Relaxed structures from a DFT study of a Ga vacancy near the interface of Al2O3 on GaN(0001)

They can include metastable forms and reference structures, such as a clean host or a free molecule. Learned potentials proposed many of the starting structures, and made any amorphous part.

A periodic cell (Al52Ga74H4N75O79, charge -2, net moment 1 μB), relaxed in r2SCAN:
284
Lattice="11.4785 0 0 -0.4415 11.47 0 -0.3313 -0.3754 23.6772" pbc="T T T"
N 7.866 5.494 0.02
N 0.795 10.088 0.034
N 8.746 2.452 0.106
N 2.524 4.003 0.078
N 10.96 4.781 0.126
N 6.964 8.552 0.143
N 6.543 0.171 0.234
N 0.337 1.686 0.199
N 4.75 6.262 0.155
N 1.683 7.059 0.243
N 3.909 9.367 0.185
N 10.049 7.835 0.278
N 9.157 10.887 0.283
Ga 5.163 1.484 0.687
Ga 2.159 2.195 0.721
Ga 7.357 3.736 0.684
Ga 10.473 3.008 0.79
Ga 4.316 4.466 0.757
Ga 1.228 5.242 0.822
Ga 9.578 6.004 0.811
Ga 6.556 6.742 0.783
Ga 3.483 7.569 0.824
Ga 0.345 8.353 0.844
Ga 5.672 9.824 0.839
Ga 2.548 10.626 0.757
Ga 10.966 11.335 0.814
Ga 8.302 0.732 0.868
Ga 8.685 9.077 0.894
N 5.184 1.435 2.665
N 2.108 2.202 2.679
N 10.496 2.974 2.731
N 7.39 3.719 2.651
N 4.31 4.477 2.691
N 9.621 6.021 2.733
N 6.528 6.771 2.718
N 3.432 7.572 2.735
N 2.536 10.625 2.712
N 10.946 11.372 2.748
N 8.285 0.688 2.786
N 1.232 5.263 2.75
N 0.353 8.332 2.768
N 8.716 9.082 2.805
N 5.648 9.845 2.764
Ga 5.642 3.221 3.343
Ga 6.504 0.174 3.385
Ga 3.43 0.938 3.356
Ga 0.347 1.7 3.374
Ga 8.713 2.493 3.398
Ga 2.563 3.983 3.386
Ga 10.936 4.759 3.411
Ga 7.84 5.495 3.416
Ga 4.761 6.269 3.416
Ga 1.685 7.046 3.415
Ga 10.054 7.795 3.403
Ga 6.943 8.519 3.417
Ga 3.867 9.348 3.382
Ga 0.792 10.109 3.414
Ga 9.167 10.871 3.418
N 6.501 0.183 5.33
N 3.417 0.931 5.312
N 0.338 1.686 5.326
N 8.733 2.436 5.344
N 5.641 3.218 5.293
N 2.539 3.956 5.332
N 7.964 5.413 5.261
N 4.604 6.26 5.26
N 10.058 7.806 5.346
N 7.005 8.795 5.304
N 3.846 9.362 5.327
N 10.976 4.744 5.352
N 1.631 7.059 5.351
N 0.773 10.107 5.354
N 9.181 10.871 5.361
Ga 7.401 3.788 5.948
Ga 4.343 4.548 5.919
Ga 3.452 7.539 5.944
Ga 11.382 -0.084 5.998
Ga 8.277 0.67 5.976
Ga 5.179 1.466 5.956
Ga 2.096 2.201 5.978
Ga 10.493 2.973 5.973
Ga 1.245 5.261 5.981
Ga 9.573 6.009 5.959
Ga 0.33 8.315 5.996
Ga 8.759 9.066 6.011
Ga 5.589 9.871 5.996
Ga 2.534 10.625 5.981
N 8.281 0.671 7.936
N 5.167 1.463 7.908
N 2.09 2.202 7.945
N 10.51 2.955 7.944
N 7.407 3.741 7.914
N 4.314 4.516 7.877
N 9.617 6.024 7.922
N 3.412 7.586 7.904
N 8.771 9.104 7.948
N 5.616 9.905 7.933
N 2.524 10.634 7.934
N -0.082 -0.09 7.955
N 1.219 5.263 7.965
N 0.338 8.318 7.954
N 6.551 6.857 8.061
Ga 4.808 6.329 8.431
Ga 8.723 2.466 8.538
Ga 5.631 3.254 8.507
Ga 2.581 3.991 8.528
Ga 7.815 5.568 8.504
Ga 6.966 8.608 8.507
Ga 3.855 9.358 8.544
Ga 6.497 0.217 8.574
Ga 3.419 0.936 8.58
Ga 0.339 1.676 8.617
Ga 10.902 4.756 8.566
Ga 1.679 7.059 8.567
Ga 10.054 7.784 8.587
Ga 0.781 10.085 8.61
Ga 9.185 10.886 8.585
N 4.748 6.329 10.409
N 6.464 0.28 10.536
N 3.389 0.928 10.545
N 8.731 2.459 10.489
N 5.617 3.26 10.454
N 2.594 3.979 10.5
N 7.818 5.529 10.532
N 6.988 8.72 10.473
N 3.846 9.383 10.492
N 9.212 10.903 10.538
N 0.331 1.638 10.62
N 10.875 4.748 10.559
N 1.684 7.035 10.566
N 10.059 7.762 10.551
N 0.792 10.025 10.581
Ga 7.385 3.736 11.045
Ga 1.221 5.219 10.994
Ga 6.501 6.891 10.989
Ga 10.468 2.936 11.131
Ga 4.367 4.583 11.057
Ga 3.481 7.588 11.082
Ga 8.764 9.126 11.092
Ga 5.624 9.941 11.07
Ga 8.27 0.682 11.183
Ga 5.113 1.546 11.194
Ga 2.106 2.22 11.166
Ga 0.329 8.239 11.244
Ga 2.531 10.612 11.199
Ga 9.522 6.02 11.257
Ga -0.517 11.277 11.293
H 8.311 0.621 12.719
O 1.116 5.016 12.839
O 6.549 7.386 12.803
O 7.303 3.352 12.882
O 4.765 4.798 12.919
O 3.848 7.526 12.903
O 9.064 8.962 12.932
O 5.314 10.01 12.892
O 4.684 2.002 12.995
O 1.831 2.426 13.011
O 10.406 3.001 13.087
O 9.023 6.142 13.146
O -0.259 10.696 13.095
O 2.546 10.831 13.091
O 0.22 7.85 13.167
Al 8.102 7.666 13.617
Al 5.606 3.35 13.752
Al 0.545 3.559 13.776
Al 5.28 8.385 13.787
Al 8.737 2.91 13.877
Al 4.016 6.079 13.915
Al 0.837 6.371 13.926
Al 4.143 10.891 13.961
Al 10.559 9.181 14.065
Al 1.125 11.127 14.287
Al 2.946 2.375 14.413
O 8.664 1.343 14.76
O -0.286 5.246 14.837
O 2.418 6.204 14.771
O 6.965 8.614 14.842
Al 9.343 5.753 14.908
O 5.55 0.474 15
O 4.136 3.623 15.005
O 4.246 9.418 14.987
O 5.075 6.861 15.063
O 9.674 7.633 15.12
O 3.081 0.736 15.2
O 0.432 0.781 15.156
O 6.649 2.984 15.238
O 8.973 4.03 15.177
O 0.722 9.627 15.238
O 9.449 10.249 15.217
O 1.417 3.124 15.324
Al 10.16 0.504 15.354
Al 7.032 1.181 15.585
O 7.524 5.945 15.663
Al 7.965 9.636 15.925
Al 6.496 7.322 16.117
Al 7.465 4.225 16.292
Al 4.509 0.847 16.495
Al 2.415 6.492 16.515
O 7.254 11.086 16.547
Al 0.666 1.98 16.599
Al -0.164 5.076 16.634
Al 4.346 3.967 16.73
Al 4.07 9.157 16.673
O 10.353 1.444 16.824
O 0.746 6.498 16.936
O 2.586 8.216 16.858
Al 0.979 9.108 16.893
O 9.724 5.834 16.967
Al 9.625 7.621 17.018
O 7.972 8.279 17.078
O 6.159 1.437 17.206
O 3.83 2.369 17.29
O 5.926 4.522 17.383
O 3.234 5.221 17.419
O 5.332 8.056 17.352
O 10.773 8.912 17.444
O 0.01 3.554 17.484
O 3.985 10.758 17.46
O 8.517 3.816 17.769
Al 9.582 2.457 18.007
Al 7.159 0.36 18.069
O 1.513 1.383 18.097
O 1.563 9.862 18.476
O 8.51 1.186 18.737
Al 9.065 5.363 18.693
Al 3.32 2.325 18.98
O 9.7 7.236 19.008
Al 5.076 7.68 19.067
Al 10.269 9.3 19.129
Al 1.536 -0.015 19.203
Al 5.899 4.64 19.215
O 2.141 3.677 19.332
O 8.68 10.127 19.341
O 5.913 10.801 19.251
O -0.627 11.02 19.316
Al 0.319 3.476 19.372
O 10.723 4.969 19.416
Al 2.934 5.32 19.375
O 4.652 6.014 19.42
O 3.752 8.819 19.415
Al 4.096 10.66 19.361
O 10.576 2.201 19.49
O 1.687 6.646 19.47
O 3.398 0.606 19.593
Al 9.867 0.506 19.675
O 4.814 3.271 19.676
O 7.547 5.21 19.702
Al 1.95 8.451 19.652
Al -0.188 6.668 19.81
O 6.505 8.097 19.933
Al 7.117 9.689 19.866
O 0.124 8.501 20.077
O 1.584 -0.275 21.136
O 6.743 2.093 21.326
O 0.541 3.634 21.297
O 3.052 5.127 21.295
O 3.981 10.626 21.321
O 9.324 0.63 21.404
O 3.397 2.284 21.539
O 5.812 4.777 21.512
O 10.782 6.311 21.545
O 2.047 8.662 21.467
Al 5.248 2.938 21.572
O 8.975 3.855 21.571
O 7.246 9.761 21.632
Al 3.164 0.459 21.692
Al 7.611 5.133 21.664
O 8.026 6.926 21.715
O 4.83 7.646 21.729
O 10.026 9.267 21.721
Al 0.481 9.598 21.774
Al 8.352 2.135 21.905
Al 2.235 3.643 21.879
Al 10.615 4.515 21.935
Al 6.635 8.07 21.897
Al 4.481 5.896 21.983
Al 3.67 9.009 22.02
Al 9.634 7.526 22.138
Al 8.767 10.481 22.149
H 6.249 -0.233 22.891
H -0.017 1.291 22.855
H 1.343 6.703 22.901
N 5.262 2.862 23.627
N 3.093 0.511 23.653

A periodic cell (Al52Ga74H4N75O79, charge -2, net moment 1 μB), relaxed in r2SCAN:
284
Lattice="11.4785 0 0 -0.4415 11.47 0 -0.3313 -0.3754 23.6772" pbc="T T T"
N 7.866 5.504 0.028
N 0.795 10.095 0.033
N 8.746 2.46 0.11
N 2.525 4.01 0.079
N 10.961 4.789 0.129
N 6.965 8.561 0.137
N 6.544 0.18 0.227
N 0.338 1.694 0.197
N 4.75 6.271 0.156
N 1.685 7.066 0.245
N 3.908 9.374 0.181
N 10.052 7.839 0.279
N 9.157 10.894 0.281
Ga 5.165 1.489 0.687
Ga 2.16 2.201 0.72
Ga 7.358 3.744 0.681
Ga 10.476 3.015 0.788
Ga 4.316 4.476 0.759
Ga 1.231 5.251 0.821
Ga 9.581 6.013 0.809
Ga 6.554 6.761 0.784
Ga 3.484 7.58 0.824
Ga 0.346 8.361 0.844
Ga 5.674 9.833 0.839
Ga 2.549 10.632 0.756
Ga 10.966 11.341 0.812
Ga 8.302 0.735 0.867
Ga 8.684 9.084 0.895
N 5.187 1.446 2.663
N 2.111 2.211 2.678
N 10.499 2.983 2.731
N 7.392 3.733 2.661
N 4.31 4.486 2.692
N 9.616 6.027 2.743
N 6.528 6.797 2.72
N 3.436 7.58 2.736
N 2.54 10.633 2.708
N 10.953 11.383 2.744
N 8.288 0.697 2.784
N 1.232 5.273 2.752
N 0.359 8.338 2.769
N 8.731 9.094 2.795
N 5.647 9.86 2.751
Ga 5.636 3.225 3.343
Ga 6.506 0.176 3.392
Ga 3.433 0.944 3.354
Ga 0.352 1.706 3.374
Ga 8.718 2.494 3.388
Ga 2.562 3.99 3.384
Ga 10.94 4.766 3.405
Ga 7.822 5.523 3.351
Ga 4.766 6.282 3.413
Ga 1.691 7.057 3.418
Ga 10.057 7.815 3.403
Ga 3.878 9.359 3.383
Ga 0.797 10.12 3.414
Ga 9.173 10.877 3.422
Ga 6.955 8.563 3.48
N 8.01 5.363 5.243
N 6.5 0.208 5.33
N 3.416 0.939 5.309
N 0.342 1.703 5.326
N 8.733 2.468 5.338
N 5.629 3.225 5.296
N 2.521 3.962 5.33
N 4.611 6.24 5.258
N 10.066 7.828 5.346
N 7.011 8.731 5.321
N 3.864 9.366 5.324
N 10.948 4.761 5.353
N 1.644 7.065 5.355
N 0.787 10.12 5.353
N 9.209 10.906 5.358
Ga 4.322 4.541 5.926
Ga 3.481 7.548 5.944
Ga -0.086 -0.073 6.001
Ga 8.28 0.667 5.963
Ga 5.178 1.457 5.958
Ga 2.098 2.203 5.982
Ga 10.5 2.975 5.983
Ga 7.371 3.73 5.981
Ga 1.243 5.274 5.985
Ga 9.618 6.064 5.993
Ga 0.341 8.333 5.996
Ga 8.706 9.088 5.977
Ga 5.659 9.833 5.959
Ga 2.556 10.624 5.979
N 8.293 0.672 7.924
N 5.172 1.46 7.909
N 2.095 2.202 7.948
N 7.413 3.733 7.92
N 4.312 4.508 7.879
N 9.622 6.026 7.932
N 3.426 7.581 7.904
N 8.781 9.105 7.936
N 5.63 9.895 7.918
N 2.535 10.634 7.932
N -0.069 -0.087 7.96
N 10.517 2.956 7.95
N 1.222 5.263 7.966
N 0.348 8.32 7.954
N 6.565 6.815 8.066
Ga 4.817 6.317 8.436
Ga 8.732 2.454 8.544
Ga 5.629 3.248 8.513
Ga 2.582 3.987 8.538
Ga 7.826 5.554 8.539
Ga 6.976 8.584 8.467
Ga 3.875 9.359 8.533
Ga 6.508 0.201 8.552
Ga 3.425 0.934 8.585
Ga 0.349 1.675 8.629
Ga 10.91 4.756 8.576
Ga 1.69 7.063 8.565
Ga 10.06 7.799 8.586
Ga 0.794 10.088 8.611
Ga 9.193 10.88 8.574
N 5.628 3.261 10.45
N 4.752 6.321 10.415
N 6.484 0.266 10.513
N 3.398 0.931 10.549
N 8.739 2.454 10.49
N 2.598 3.975 10.51
N 7.833 5.519 10.547
N 6.999 8.706 10.451
N 3.853 9.382 10.488
N 9.223 10.9 10.531
N 0.345 1.641 10.636
N 10.883 4.746 10.561
N 1.691 7.036 10.565
N 10.069 7.76 10.551
N 0.804 10.027 10.585
Ga 1.229 5.222 10.995
Ga 6.51 6.886 10.979
Ga 5.64 9.93 11.048
Ga 10.473 2.934 11.134
Ga 7.393 3.728 11.055
Ga 4.374 4.575 11.063
Ga 3.489 7.587 11.076
Ga 8.768 9.122 11.08
Ga 8.279 0.672 11.175
Ga 5.144 1.531 11.174
Ga 2.122 2.22 11.197
Ga 0.338 8.242 11.243
Ga 2.543 10.615 11.204
Ga 9.534 6.021 11.265
Ga -0.51 11.276 11.293
H 8.316 0.616 12.712
O 1.104 5.032 12.838
O 6.555 7.381 12.796
O 7.307 3.364 12.889
O 4.747 4.774 12.932
O 3.851 7.521 12.899
O 9.068 8.965 12.925
O 5.337 10.002 12.876
O 4.778 1.938 12.963
O 1.833 2.455 13.047
O 10.394 3.008 13.088
O 9.028 6.144 13.149
O -0.253 10.703 13.097
O 2.558 10.851 13.104
O 0.225 7.863 13.171
Al 8.106 7.67 13.611
Al 5.596 3.317 13.744
Al 0.512 3.59 13.783
Al 5.287 8.377 13.777
Al 8.728 2.912 13.88
Al 4.013 6.076 13.912
Al 0.833 6.383 13.93
Al 4.175 10.89 13.929
Al 10.559 9.192 14.062
Al 1.125 11.149 14.296
Al 2.845 2.408 14.52
O 8.64 1.343 14.758
O -0.295 5.247 14.83
O 2.415 6.203 14.772
O 6.966 8.61 14.838
Al 9.335 5.755 14.913
O 5.516 0.472 15.019
O 4.113 3.593 15.016
O 4.252 9.418 14.97
O 0.401 0.803 15.145
O 5.076 6.855 15.058
O 9.677 7.634 15.121
O 3.019 0.769 15.25
O 6.634 2.985 15.242
O 8.973 4.026 15.185
O 0.72 9.652 15.246
O 9.439 10.249 15.214
Al 10.133 0.505 15.352
O 1.351 3.158 15.362
Al 7.007 1.181 15.589
O 7.523 5.942 15.665
Al 7.957 9.635 15.927
Al 6.494 7.319 16.114
Al 7.461 4.223 16.295
Al 4.478 0.847 16.505
Al 2.409 6.487 16.518
O 7.24 11.086 16.546
Al 0.62 1.962 16.619
Al -0.173 5.05 16.628
Al 4.349 3.963 16.737
Al 4.063 9.155 16.656
O 10.319 1.417 16.839
O 2.572 8.218 16.85
Al 0.981 9.138 16.899
O 9.723 5.831 16.966
O 0.748 6.454 16.951
Al 9.628 7.62 17.015
O 7.971 8.276 17.076
O 6.14 1.435 17.212
O 3.817 2.375 17.314
O 5.324 8.056 17.344
O 5.926 4.525 17.386
O 3.241 5.223 17.421
O 10.779 8.908 17.446
O -0.047 3.532 17.502
O 3.967 10.751 17.456
O 8.507 3.817 17.775
Al 9.577 2.462 18.017
Al 7.15 0.364 18.07
O 1.476 1.372 18.095
O 1.562 9.87 18.486
O 8.495 1.192 18.748
Al 9.065 5.364 18.694
Al 3.344 2.342 19.015
O 9.7 7.236 19.007
Al 5.072 7.683 19.062
Al 10.262 9.295 19.131
Al 1.523 -0.009 19.209
Al 5.903 4.65 19.216
O 5.901 10.799 19.246
O 2.136 3.678 19.331
O 8.67 10.126 19.332
O -0.636 11.013 19.33
Al 0.311 3.468 19.382
O 10.718 4.967 19.429
Al 2.931 5.324 19.374
O 4.652 6.017 19.422
O 3.746 8.817 19.414
Al 4.083 10.658 19.354
O 10.564 2.196 19.507
O 1.687 6.648 19.474
O 3.392 0.612 19.59
Al 9.856 0.502 19.675
O 4.826 3.28 19.687
O 7.548 5.217 19.707
Al 1.945 8.453 19.655
Al -0.188 6.667 19.81
O 6.501 8.098 19.928
Al 7.109 9.692 19.861
O 0.121 8.501 20.078
O 1.581 -0.267 21.139
O 6.744 2.098 21.334
O 0.541 3.634 21.303
O 3.053 5.13 21.295
O 3.975 10.63 21.315
O 9.317 0.63 21.406
O 3.397 2.291 21.53
O 5.814 4.786 21.52
O 10.784 6.316 21.548
O 2.044 8.667 21.468
Al 5.253 2.949 21.582
O 8.973 3.862 21.578
O 7.241 9.766 21.626
Al 3.163 0.463 21.692
Al 7.612 5.14 21.667
O 8.027 6.931 21.715
O 4.828 7.651 21.728
O 10.022 9.27 21.719
Al 0.478 9.604 21.773
Al 8.354 2.138 21.906
Al 2.234 3.648 21.882
Al 10.615 4.521 21.934
Al 6.633 8.075 21.894
Al 4.48 5.904 21.984
Al 3.668 9.014 22.018
Al 9.634 7.531 22.139
Al 8.762 10.483 22.148
H 6.252 -0.221 22.884
H -0.016 1.298 22.853
H 1.345 6.712 22.902
N 5.262 2.87 23.631
N 3.094 0.519 23.65

A periodic cell (Al52Ga74H4N75O79, charge +2, net moment 1 μB), relaxed in r2SCAN:
284
Lattice="11.4785 0 0 -0.4415 11.47 0 -0.3313 -0.3754 23.6772" pbc="T T T"
N 0.787 10.065 0.047
N 8.732 2.428 0.118
N 2.517 3.984 0.069
N 10.941 4.766 0.126
N 7.853 5.469 0.063
N 0.327 1.658 0.188
N 4.747 6.241 0.193
N 6.95 8.513 0.193
N 3.904 9.35 0.206
N 6.53 0.13 0.265
N 1.672 7.045 0.251
N 10.023 7.809 0.33
N 9.14 10.851 0.309
Ga 5.152 1.454 0.666
Ga 2.151 2.173 0.684
Ga 7.349 3.708 0.663
Ga 4.301 4.435 0.736
Ga 2.536 10.61 0.74
Ga 10.472 2.983 0.754
Ga 1.219 5.221 0.783
Ga 9.564 5.972 0.808
Ga 6.554 6.705 0.791
Ga 3.468 7.556 0.806
Ga 0.331 8.338 0.833
Ga 10.956 11.31 0.796
Ga 8.293 0.704 0.853
Ga 8.66 9.054 0.92
Ga 5.664 9.786 0.86
N 5.187 1.407 2.673
N 2.106 2.177 2.665
N 10.505 2.944 2.712
N 7.404 3.688 2.688
N 4.3 4.453 2.703
N 1.227 5.245 2.734
N 3.424 7.55 2.748
N 2.53 10.604 2.717
N 10.935 11.344 2.748
N 8.283 0.658 2.787
N 9.604 5.981 2.783
N 6.541 6.704 2.81
N 0.333 8.31 2.778
N 5.659 9.793 2.831
N 8.673 9.045 2.878
Ga 3.427 0.921 3.334
Ga 0.353 1.669 3.343
Ga 5.637 3.189 3.309
Ga 2.541 3.95 3.341
Ga 4.736 6.238 3.33
Ga 6.508 0.155 3.362
Ga 8.742 2.444 3.358
Ga 10.955 4.714 3.369
Ga 7.862 5.421 3.408
Ga 1.661 7.025 3.376
Ga 10.047 7.775 3.389
Ga 3.849 9.338 3.366
Ga 0.784 10.092 3.397
Ga 9.165 10.854 3.401
Ga 6.923 8.464 3.458
N 4.535 6.254 5.242
N 6.528 0.169 5.32
N 3.438 0.943 5.302
N 0.352 1.67 5.308
N 8.757 2.455 5.319
N 5.695 3.256 5.278
N 2.535 3.969 5.309
N 10.952 4.726 5.329
N 1.625 7.043 5.331
N 3.849 9.369 5.328
N 0.762 10.087 5.349
N 10.003 7.754 5.351
N 9.158 10.85 5.36
N 6.894 8.399 5.577
Ga 7.488 3.842 5.848
Ga 5.202 1.476 5.937
Ga 4.321 4.475 5.901
Ga 9.545 5.935 5.898
Ga 3.375 7.603 5.944
Ga 11.386 -0.089 5.994
Ga 8.288 0.688 5.969
Ga 2.104 2.195 5.966
Ga 10.527 2.943 5.963
Ga 1.229 5.256 5.971
Ga 0.317 8.302 5.988
Ga 8.809 9.089 6.044
Ga 5.538 9.948 6.019
Ga 2.516 10.648 5.974
N 6.493 7.252 6.206
N 6.486 7.161 7.5
N 7.42 3.795 7.826
N 4.329 4.539 7.838
N -0.061 -0.065 7.947
N 8.297 0.699 7.918
N 5.178 1.497 7.88
N 2.107 2.227 7.926
N 10.533 2.973 7.924
N 1.228 5.286 7.943
N 9.599 6.051 7.867
N 3.422 7.62 7.884
N 0.346 8.331 7.938
N 5.605 9.969 7.928
N 2.527 10.658 7.92
N 8.809 9.145 7.957
Ga 4.721 6.319 8.407
Ga 8.761 2.474 8.521
Ga 5.646 3.271 8.477
Ga 2.576 3.999 8.536
Ga 7.014 8.808 8.526
Ga 6.511 0.285 8.579
Ga 3.426 0.961 8.584
Ga 0.369 1.695 8.636
Ga 10.936 4.759 8.564
Ga 7.981 5.427 8.596
Ga 1.672 7.078 8.58
Ga 10.083 7.808 8.604
Ga 3.844 9.406 8.562
Ga 0.791 10.107 8.623
Ga 9.227 10.945 8.61
N 4.837 6.365 10.316
N 5.654 3.285 10.395
N 7.004 8.707 10.421
N 6.5 0.288 10.511
N 3.409 0.954 10.532
N 8.749 2.496 10.451
N 2.623 4.012 10.488
N 10.886 4.775 10.53
N 7.826 5.573 10.485
N 1.718 7.055 10.55
N 10.085 7.775 10.54
N 3.862 9.408 10.483
N 9.229 10.925 10.542
N 0.36 1.668 10.622
N 0.809 10.044 10.579
Ga 4.406 4.594 11.036
Ga 1.24 5.243 11.005
Ga 10.487 2.957 11.143
Ga 7.396 3.737 11.055
Ga 6.53 6.916 11.054
Ga 3.514 7.612 11.064
Ga 8.798 9.143 11.106
Ga 5.636 9.962 11.069
Ga 8.292 0.714 11.184
Ga 5.152 1.558 11.168
Ga 2.141 2.247 11.211
Ga 2.542 10.643 11.221
Ga -0.05 -0.165 11.321
Ga 9.568 6.05 11.293
Ga 0.361 8.265 11.27
H 8.333 0.695 12.714
O 1.092 5.056 12.824
O 6.624 7.412 12.805
O 3.924 7.502 12.848
O 4.802 1.979 12.924
O 7.329 3.404 12.864
O 4.797 4.809 12.868
O 9.096 8.981 12.92
O 5.359 10.007 12.875
O 1.843 2.488 13.037
O 10.395 3.025 13.064
O 9.047 6.134 13.118
O -0.229 10.735 13.1
O 2.572 10.847 13.093
O 0.236 7.872 13.157
Al 5.61 3.339 13.738
Al 8.172 7.687 13.674
Al 0.506 3.618 13.796
Al 5.324 8.386 13.804
Al 8.73 2.907 13.887
Al 4.042 6.07 13.903
Al 0.844 6.399 13.947
Al 4.18 10.89 13.941
Al 10.59 9.229 14.086
Al 1.146 11.161 14.332
Al 2.842 2.428 14.528
O 8.656 1.334 14.748
O 2.446 6.215 14.739
O -0.28 5.235 14.821
O 6.981 8.626 14.844
Al 9.349 5.734 14.92
O 5.532 0.486 14.999
O 4.121 3.646 14.969
O 5.107 6.864 15.032
O 4.269 9.418 14.963
O 9.646 7.626 15.089
O 0.422 0.798 15.195
O 3.043 0.765 15.21
O 6.655 2.986 15.209
O 8.982 4.019 15.181
O 0.713 9.63 15.232
O 9.448 10.259 15.221
Al 10.148 0.518 15.386
O 1.362 3.164 15.352
Al 7.024 1.179 15.588
O 7.54 5.947 15.641
Al 7.966 9.648 15.944
Al 6.512 7.322 16.124
Al 7.461 4.227 16.282
Al 4.5 0.851 16.494
Al 2.436 6.514 16.491
Al 0.627 2.006 16.648
Al -0.134 5.095 16.634
O 7.249 11.098 16.556
Al 4.333 3.984 16.713
Al 4.085 9.17 16.659
O 10.321 1.49 16.841
O 0.744 6.569 16.832
O 2.608 8.231 16.836
Al 0.973 9.067 16.887
O 9.742 5.826 16.959
Al 9.618 7.61 17.026
O 7.97 8.274 17.078
O 6.147 1.449 17.201
O 3.806 2.384 17.256
O 5.332 8.051 17.344
O 5.915 4.537 17.351
O 3.208 5.223 17.406
O 10.756 8.907 17.434
O 0.049 3.599 17.52
O 3.981 10.763 17.455
O 8.493 3.826 17.772
Al 9.513 2.446 18.048
Al 7.126 0.359 18.079
O 1.518 1.407 18.131
O 1.547 9.842 18.474
Al 9.053 5.361 18.702
O 8.476 1.167 18.773
Al 3.273 2.31 18.944
O 9.688 7.218 19.005
Al 5.068 7.671 19.06
Al 10.264 9.308 19.116
Al 1.526 -0.03 19.204
Al 5.88 4.631 19.179
O 5.898 10.784 19.257
O -0.639 11.026 19.299
Al 0.3 3.471 19.388
O 2.134 3.676 19.378
Al 2.914 5.325 19.378
O 4.639 6.004 19.419
O 1.648 6.639 19.45
O 3.741 8.804 19.43
O 8.676 10.111 19.395
Al 4.084 10.645 19.362
O 10.544 2.201 19.501
O 10.685 4.956 19.481
O 3.388 0.597 19.602
Al 9.854 0.494 19.695
O 4.803 3.26 19.658
O 7.52 5.199 19.709
Al 1.934 8.442 19.656
Al -0.216 6.668 19.839
Al 7.099 9.68 19.889
O 6.486 8.084 19.954
O 0.099 8.507 20.095
O 1.571 -0.296 21.141
O 0.521 3.608 21.317
O 3.031 5.141 21.315
O 3.973 10.611 21.334
O 9.32 0.611 21.433
O 6.72 2.062 21.35
Al 5.228 2.92 21.529
O 2.034 8.633 21.483
O 3.406 2.274 21.562
O 8.942 3.84 21.594
O 5.792 4.751 21.552
Al 7.586 5.112 21.639
O 10.771 6.315 21.583
Al 3.159 0.446 21.668
O 7.22 9.739 21.667
Al 2.227 3.631 21.845
O 8.005 6.898 21.752
O 4.822 7.626 21.771
O 10.015 9.241 21.776
Al 0.466 9.574 21.765
Al 8.335 2.111 21.901
Al 10.591 4.507 21.907
Al 6.617 8.047 21.902
Al 4.47 5.88 21.997
Al 3.659 8.993 22.017
Al 9.61 7.511 22.171
Al 8.752 10.454 22.157
H -0.025 1.255 22.844
H 6.232 -0.298 22.921
H 1.333 6.702 22.908
N 3.086 0.49 23.654
N 5.258 2.834 23.664
